Relaxed crystal structures

Sc2Ni3Ru (P63/mmc), relaxed in r2SCAN:
{"group": "P6_3/mmc", "cell": {"a": 4.837, "c": 8.34}, "sites": [["Sc", "4f", "1/3", "2/3", 0.0674], ["Ni", "6h", 0.8312, 0.6624, 0.25], ["Ru", "2a", 0, 0, 0]]}

Np2Ni3Si (P63/mmc), relaxed in r2SCAN:
{"group": "P6_3/mmc", "cell": {"a": 5.225, "c": 7.7}, "sites": [["Np", "4f", "1/3", "2/3", 0.0662], ["Ni", "6h", 0.8347, 0.6694, 0.25], ["Si", "2a", 0, 0, 0]]}

Pu2Ni3Si (P63/mmc), relaxed in r2SCAN:
{"group": "P6_3/mmc", "cell": {"a": 5.184, "c": 7.805}, "sites": [["Pu", "4f", "1/3", "2/3", 0.0706], ["Ni", "6h", 0.8348, 0.6696, 0.25], ["Si", "2a", 0, 0, 0]]}

Ta2Ni3Ge (P63/mmc), relaxed in r2SCAN:
{"group": "P6_3/mmc", "cell": {"a": 4.871, "c": 7.709}, "sites": [["Ta", "4f", "1/3", "2/3", 0.0633], ["Ni", "6h", 0.8294, 0.6588, 0.25], ["Ge", "2a", 0, 0, 0]]}

Ti2Ni3Ge (P63/mmc), relaxed in r2SCAN:
{"group": "P6_3/mmc", "cell": {"a": 4.83, "c": 7.603}, "sites": [["Ti", "4f", "1/3", "2/3", 0.0631], ["Ni", "6h", 0.8286, 0.6572, 0.25], ["Ge", "2a", 0, 0, 0]]}

Ti2Ni3Be (P63/mmc), relaxed in r2SCAN:
{"group": "P6_3/mmc", "cell": {"a": 4.762, "c": 7.217}, "sites": [["Ti", "4f", "1/3", "2/3", 0.0582], ["Ni", "6h", 0.8328, 0.6656, 0.25], ["Be", "2a", 0, 0, 0]]}
